Relaxed point defects in InSbO3 (Pnma)

Each is one defect in a periodic cell, named by the atoms that it adds and removes. Nearby atoms may have rearranged, and its site needn't be the most stable one. Unless it was free, the lattice is the bulk crystal's, which may come from another functional.

Sn in place of one In atom (In15O48Sb16Sn, charge +1), relaxed in r2SCAN:
80
Lattice="8.104 -6.6495 0 8.104 6.6495 0 0 0 10.7306" pbc="T T T"
O 10.724 -4.244 0.197
O 10.799 -0.835 0.197
O 2.619 -0.738 0.199
O 10.798 2.504 0.197
In 9.462 -2.491 0.433
In 9.463 0.834 0.45
In 9.461 4.158 0.434
Sn 1.316 0.833 0.515
O 8.176 -4.226 1.187
O 8.144 -0.842 1.19
O 8.143 2.508 1.19
O 8.175 5.891 1.187
Sb 11.983 -0.83 1.922
Sb 11.98 2.498 1.922
Sb 3.85 -0.806 1.974
Sb 3.85 2.475 1.969
O 10.816 -2.511 2.265
O 2.595 0.834 2.312
O 10.823 0.833 2.286
O 10.815 4.179 2.267
O 6.769 -2.513 3.064
O 6.765 0.834 3.055
O 14.878 0.835 3.106
O 6.768 4.183 3.064
Sb 7.928 -0.832 3.414
Sb 7.928 2.501 3.413
Sb 7.927 -4.154 3.505
Sb 7.926 5.824 3.506
O 4.072 -0.817 4.141
O 4.073 2.486 4.141
O 12.193 -0.836 4.16
O 12.194 2.506 4.161
In 5.405 -2.493 4.906
In 5.424 0.835 4.906
In 13.497 0.835 4.911
In 5.404 4.162 4.905
O 6.735 -0.837 5.142
O 6.736 2.506 5.142
O 6.745 -4.156 5.2
O 14.847 -0.826 5.2
O 9.458 -2.503 5.557
O 1.342 0.832 5.564
O 9.462 0.833 5.563
O 9.457 4.167 5.557
In 10.803 -4.155 5.819
In 2.699 -0.832 5.821
In 10.792 -0.832 5.804
In 10.792 2.496 5.805
O 4.015 -2.49 6.546
O 12.119 -2.495 6.546
O 4.016 0.832 6.528
O 12.115 0.832 6.555
Sb 8.314 -5.817 7.308
Sb 8.288 -2.495 7.3
Sb 8.29 0.832 7.305
Sb 8.288 4.157 7.301
O 9.465 -4.154 7.664
O 1.359 -0.832 7.664
O 9.452 -0.836 7.66
O 9.452 2.5 7.661
O 5.408 -4.149 8.422
O 5.416 -0.834 8.409
O 13.512 -0.836 8.423
O 5.414 2.497 8.409
Sb 4.247 -2.489 8.77
Sb 12.351 -2.497 8.769
Sb 4.253 0.831 8.77
Sb 12.346 0.832 8.771
O 8.062 -2.507 9.544
O 8.075 0.832 9.536
O 8.061 4.173 9.545
O 8.152 -5.816 9.609
In 6.741 -4.143 10.283
In 6.749 -0.828 10.271
In 14.844 -0.844 10.284
In 6.75 2.49 10.271
O 5.405 -2.484 10.531
O 5.414 0.831 10.507
O 13.544 0.831 10.508
O 5.405 4.145 10.531

Sn in place of one In atom (In15O48Sb16Sn, charge -1), loosely relaxed in r2SCAN:
80
Lattice="8.104 -6.6495 0 8.104 6.6495 0 0 0 10.7306" pbc="T T T"
Sn 1.605 0.834 0.063
O 10.987 -3.933 0.219
O 2.882 -1.047 0.218
O 10.804 -0.819 0.238
O 10.802 2.487 0.238
In 9.459 -2.479 0.51
In 9.465 0.833 0.486
In 9.458 4.147 0.508
O 8.113 -4.1 1.198
O 8.145 -0.816 1.22
O 8.145 2.48 1.221
O 8.114 5.767 1.195
Sb 3.941 -0.873 1.962
Sb 11.974 -0.825 1.986
Sb 3.943 2.539 1.964
Sb 11.973 2.491 1.986
O 2.818 0.833 2.179
O 10.805 0.833 2.341
O 10.819 -2.475 2.378
O 10.816 4.141 2.378
O 14.835 0.832 3.03
O 6.742 -2.466 3.078
O 6.765 0.832 3.1
O 6.744 4.131 3.077
Sb 7.913 -4.159 3.352
Sb 7.913 5.824 3.352
Sb 7.918 -0.833 3.467
Sb 7.919 2.498 3.466
O 4.09 -0.82 4.208
O 12.183 -0.82 4.202
O 4.088 2.485 4.208
O 12.183 2.484 4.202
In 5.401 -2.494 4.942
In 5.398 0.832 4.934
In 13.519 0.832 4.931
In 5.399 4.159 4.941
O 6.735 -4.149 5.134
O 14.837 -0.837 5.13
O 6.74 -0.827 5.196
O 6.74 2.491 5.195
O 1.404 0.83 5.519
O 9.441 -2.473 5.599
O 9.455 0.831 5.6
O 9.443 4.137 5.598
In 10.776 -4.15 5.834
In 2.675 -0.839 5.834
In 10.802 -0.832 5.859
In 10.802 2.493 5.858
O 3.99 -2.483 6.569
O 12.093 -2.507 6.57
O 4.026 0.831 6.602
O 12.112 0.83 6.578
Sb 8.165 -5.819 7.195
Sb 8.258 -2.491 7.327
Sb 8.284 0.832 7.334
Sb 8.261 4.154 7.327
O 9.372 -4.185 7.644
O 1.272 -0.804 7.645
O 9.437 -0.831 7.696
O 9.439 2.494 7.696
O 5.327 -4.154 8.46
O 5.407 -0.842 8.451
O 13.431 -0.836 8.461
O 5.403 2.503 8.454
Sb 4.253 0.829 8.774
Sb 12.294 0.83 8.845
Sb 4.208 -2.48 8.86
Sb 12.31 -2.508 8.863
O 7.732 -5.819 9.262
O 8.082 -2.488 9.556
O 8.078 0.831 9.56
O 8.08 4.149 9.556
In 6.735 -4.178 10.273
In 6.76 -0.837 10.299
In 14.837 -0.812 10.273
In 6.759 2.496 10.301
O 5.427 -2.504 10.543
O 5.428 0.828 10.543
O 5.426 4.163 10.545
O 13.444 0.83 10.59

Sn in place of one In atom (In15O48Sb16Sn, atomic moments summing to 0.7 μB), loosely relaxed in r2SCAN:
80
Lattice="8.104 -6.6495 0 8.104 6.6495 0 0 0 10.7306" pbc="T T T"
O 10.771 -4.202 0.214
O 2.667 -0.784 0.214
O 10.802 -0.822 0.213
O 10.799 2.496 0.213
In 9.465 -2.486 0.45
In 9.458 4.155 0.449
Sn 1.347 0.832 0.471
In 9.458 0.835 0.468
O 8.178 -4.203 1.204
O 8.139 -0.832 1.206
O 8.137 2.496 1.205
O 8.177 5.868 1.203
Sb 11.989 -0.823 1.939
Sb 11.984 2.494 1.939
Sb 3.879 -0.824 1.975
Sb 3.884 2.488 1.972
O 10.836 -2.499 2.289
O 2.662 0.831 2.308
O 10.818 0.837 2.307
O 10.824 4.167 2.294
O 6.766 -2.503 3.08
O 6.766 0.832 3.072
O 14.877 0.832 3.114
O 6.769 4.167 3.079
Sb 7.925 -0.834 3.434
Sb 7.928 2.498 3.432
Sb 7.932 -4.156 3.496
Sb 7.933 5.819 3.497
O 4.078 -0.825 4.161
O 12.192 -0.833 4.178
O 4.077 2.49 4.158
O 12.194 2.497 4.18
In 5.404 -2.493 4.922
In 5.412 0.833 4.919
In 13.505 0.832 4.931
In 5.401 4.158 4.92
O 6.742 -4.153 5.204
O 6.736 -0.832 5.164
O 14.844 -0.836 5.2
O 6.736 2.498 5.159
O 9.448 -2.49 5.572
O 1.34 0.832 5.569
O 9.456 0.831 5.577
O 9.45 4.153 5.566
In 10.788 -4.155 5.826
In 2.684 -0.833 5.825
In 10.792 -0.832 5.827
In 10.791 2.493 5.823
O 4.008 0.831 6.547
O 4.004 -2.488 6.559
O 12.108 -2.499 6.564
O 12.109 0.832 6.57
Sb 8.275 -5.819 7.304
Sb 8.269 -2.49 7.31
Sb 8.283 0.834 7.319
Sb 8.275 4.154 7.311
O 9.434 -4.153 7.663
O 1.335 -0.836 7.663
O 9.44 -0.83 7.672
O 9.447 2.495 7.673
O 5.384 -4.153 8.437
O 5.404 -0.842 8.425
O 13.48 -0.835 8.442
O 5.395 2.497 8.429
Sb 4.228 -2.49 8.793
Sb 12.325 -2.501 8.797
Sb 4.238 0.826 8.787
Sb 12.322 0.832 8.799
O 8.06 -2.493 9.545
O 8.072 0.83 9.547
O 8.054 4.154 9.544
O 8.102 -5.818 9.565
In 6.737 -4.149 10.3
In 6.748 -0.834 10.283
In 14.835 -0.84 10.301
In 6.743 2.491 10.284
O 5.396 -2.484 10.542
O 5.413 0.825 10.521
O 13.507 0.834 10.53
O 5.391 4.141 10.547

Sn in place of one In atom (In15O48Sb16Sn, charge +1), loosely relaxed in HSE06:
80
Lattice="8.104 -6.6495 0 8.104 6.6495 0 0 0 10.7306" pbc="T T T"
O 10.706 -4.243 0.23
O 10.778 -0.834 0.228
O 2.602 -0.738 0.229
O 10.777 2.503 0.229
In 9.455 -2.491 0.446
In 9.455 4.16 0.446
Sn 1.312 0.833 0.519
In 9.452 0.833 0.461
O 8.168 -4.236 1.181
O 8.131 -0.846 1.188
O 8.132 2.512 1.187
O 8.167 5.902 1.18
Sb 11.948 -0.828 1.93
Sb 11.952 2.496 1.929
Sb 3.815 -0.809 1.983
Sb 3.816 2.475 1.981
O 10.811 -2.511 2.27
O 2.588 0.833 2.312
O 10.818 0.835 2.291
O 10.811 4.176 2.27
O 6.761 0.833 3.048
O 6.765 -2.52 3.06
O 14.874 0.833 3.107
O 6.766 4.187 3.059
Sb 7.889 -0.835 3.406
Sb 7.888 2.501 3.405
Sb 7.898 -4.157 3.502
Sb 7.898 5.824 3.503
O 4.058 -0.817 4.139
O 4.059 2.485 4.14
O 12.18 -0.837 4.164
O 12.18 2.505 4.166
In 5.393 -2.494 4.895
In 5.412 0.833 4.893
In 13.484 0.834 4.903
In 5.394 4.16 4.894
O 6.712 -0.839 5.113
O 6.713 2.504 5.112
O 6.723 -4.157 5.172
O 14.826 -0.826 5.171
O 9.478 -2.5 5.586
O 1.361 0.833 5.594
O 9.482 0.833 5.595
O 9.478 4.167 5.587
In 10.813 -4.154 5.826
In 2.709 -0.83 5.827
In 10.801 -0.831 5.818
In 10.801 2.497 5.818
O 4.025 -2.487 6.542
O 12.13 -2.497 6.54
O 4.026 0.832 6.523
O 12.126 0.832 6.553
Sb 8.345 -5.817 7.314
Sb 8.324 -2.494 7.306
Sb 8.323 0.833 7.314
Sb 8.321 4.16 7.306
O 9.47 -4.154 7.666
O 1.365 -0.83 7.666
O 9.455 -0.834 7.666
O 9.455 2.501 7.667
O 5.41 -4.149 8.416
O 5.417 -0.833 8.407
O 13.514 -0.837 8.416
O 5.416 2.497 8.406
Sb 4.278 -2.489 8.764
Sb 12.38 -2.497 8.763
Sb 4.282 0.832 8.769
Sb 12.379 0.831 8.763
O 8.089 0.834 9.541
O 8.17 -5.816 9.616
O 8.076 -2.508 9.55
O 8.076 4.175 9.55
In 6.753 -4.145 10.267
In 6.761 -0.827 10.261
In 14.855 -0.841 10.267
In 6.76 2.492 10.26
O 5.428 -2.486 10.499
O 5.436 0.832 10.48
O 13.566 0.832 10.476
O 5.427 4.148 10.499

Sn in place of one In atom (In15O48Sb16Sn, atomic moments summing to 0.9 μB), relaxed in HSE06:
80
Lattice="8.104 -6.6495 0 8.104 6.6495 0 0 0 10.7306" pbc="T T T"
O 10.839 -4.088 0.234
O 2.735 -0.89 0.234
O 10.782 -0.819 0.241
O 10.782 2.493 0.241
Sn 1.421 0.835 0.324
In 9.452 -2.476 0.47
In 9.451 0.836 0.469
In 9.451 4.148 0.47
O 8.168 -4.18 1.164
O 8.131 -0.827 1.195
O 8.131 2.496 1.195
O 8.166 5.849 1.165
Sb 3.868 -0.847 1.964
Sb 11.948 -0.82 1.951
Sb 3.87 2.518 1.963
Sb 11.949 2.492 1.95
O 2.72 0.836 2.242
O 10.82 -2.481 2.322
O 10.809 0.837 2.315
O 10.818 4.151 2.323
O 6.762 -2.495 3.056
O 6.762 0.835 3.065
O 14.866 0.834 3.058
O 6.763 4.166 3.055
Sb 7.899 -4.157 3.421
Sb 7.891 -0.83 3.423
Sb 7.891 2.501 3.423
Sb 7.902 5.826 3.422
O 4.072 -0.819 4.17
O 12.187 -0.825 4.179
O 4.072 2.491 4.17
O 12.188 2.495 4.179
In 5.396 -2.492 4.903
In 5.397 0.835 4.904
In 13.502 0.835 4.905
In 5.396 4.163 4.903
O 6.73 -4.152 5.126
O 6.718 -0.831 5.128
O 14.834 -0.828 5.125
O 6.718 2.5 5.127
O 9.48 -2.484 5.601
O 1.391 0.835 5.564
O 9.486 0.835 5.603
O 9.48 4.155 5.601
In 10.807 -4.151 5.829
In 2.703 -0.829 5.83
In 10.815 -0.827 5.834
In 10.815 2.497 5.833
O 4.023 -2.485 6.551
O 12.128 -2.496 6.552
O 4.029 0.835 6.558
O 12.132 0.834 6.558
Sb 8.276 -5.815 7.25
Sb 8.311 -2.486 7.312
Sb 8.323 0.836 7.317
Sb 8.311 4.155 7.312
O 9.424 -4.165 7.649
O 1.32 -0.816 7.649
O 9.454 -0.827 7.673
O 9.456 2.498 7.673
O 5.383 -4.15 8.43
O 5.405 -0.832 8.426
O 13.488 -0.831 8.43
O 5.403 2.501 8.426
Sb 4.26 -2.486 8.796
Sb 12.363 -2.494 8.795
Sb 4.27 0.834 8.775
Sb 12.359 0.834 8.795
O 7.979 -5.815 9.44
O 8.084 -2.486 9.54
O 8.087 0.835 9.541
O 8.083 4.155 9.54
In 6.752 -4.156 10.263
In 6.765 -0.829 10.266
In 14.856 -0.826 10.263
In 6.765 2.497 10.266
O 5.436 -2.491 10.5
O 5.439 0.834 10.491
O 13.513 0.834 10.513
O 5.435 4.158 10.501

Sn in place of one In atom (In15O48Sb16Sn, charge -1), relaxed in HSE06:
80
Lattice="8.104 -6.6495 0 8.104 6.6495 0 0 0 10.7306" pbc="T T T"
Sn 1.676 0.833 0.058
O 10.963 -3.95 0.253
O 2.857 -1.032 0.253
O 10.772 -0.823 0.28
O 10.772 2.49 0.28
In 9.436 -2.48 0.525
In 9.448 0.832 0.5
In 9.436 4.144 0.524
O 8.061 -4.028 1.209
O 8.123 -0.807 1.217
O 8.122 2.47 1.217
O 8.063 5.693 1.207
Sb 3.93 -0.885 1.976
Sb 11.943 -0.823 1.996
Sb 11.942 2.489 1.997
Sb 3.93 2.552 1.976
O 2.85 0.833 2.161
O 10.819 -2.477 2.39
O 10.802 0.833 2.356
O 10.818 4.143 2.39
O 14.844 0.831 3.007
O 6.731 -2.453 3.085
O 6.741 0.831 3.095
O 6.732 4.117 3.083
Sb 7.878 -4.151 3.332
Sb 7.878 5.814 3.331
Sb 7.881 -0.826 3.46
Sb 7.881 2.489 3.459
O 4.079 -0.814 4.22
O 12.174 -0.821 4.208
O 4.079 2.479 4.22
O 12.173 2.486 4.21
In 5.394 -2.492 4.936
In 5.384 0.831 4.937
In 13.511 0.831 4.917
In 5.393 4.157 4.935
O 6.713 -4.152 5.091
O 14.818 -0.836 5.091
O 6.72 -0.822 5.172
O 6.719 2.486 5.171
O 1.429 0.831 5.546
O 9.472 -2.471 5.634
O 9.481 0.831 5.63
O 9.472 4.135 5.634
In 10.783 -4.147 5.846
In 2.68 -0.839 5.847
In 10.819 -0.828 5.873
In 10.819 2.49 5.873
O 4.009 -2.48 6.576
O 12.113 -2.508 6.575
O 4.035 0.831 6.619
O 12.127 0.83 6.577
Sb 8.179 -5.818 7.189
Sb 8.293 -2.487 7.337
Sb 8.318 0.832 7.338
Sb 8.293 4.149 7.337
O 9.364 -4.191 7.649
O 1.258 -0.796 7.649
O 9.447 -0.827 7.702
O 9.449 2.49 7.702
O 5.408 -0.84 8.439
O 5.407 2.502 8.439
O 5.321 -4.153 8.46
O 13.43 -0.836 8.458
Sb 4.235 -2.48 8.846
Sb 12.34 -2.506 8.847
Sb 4.303 0.83 8.757
Sb 12.32 0.829 8.851
O 7.704 -5.818 9.228
O 8.102 -2.479 9.545
O 8.102 4.142 9.545
O 8.092 0.832 9.559
In 6.752 -4.181 10.261
In 6.775 -0.836 10.279
In 14.857 -0.807 10.26
In 6.775 2.497 10.28
O 5.45 -2.497 10.501
O 5.448 0.831 10.503
O 5.451 4.158 10.502
O 13.457 0.83 10.568
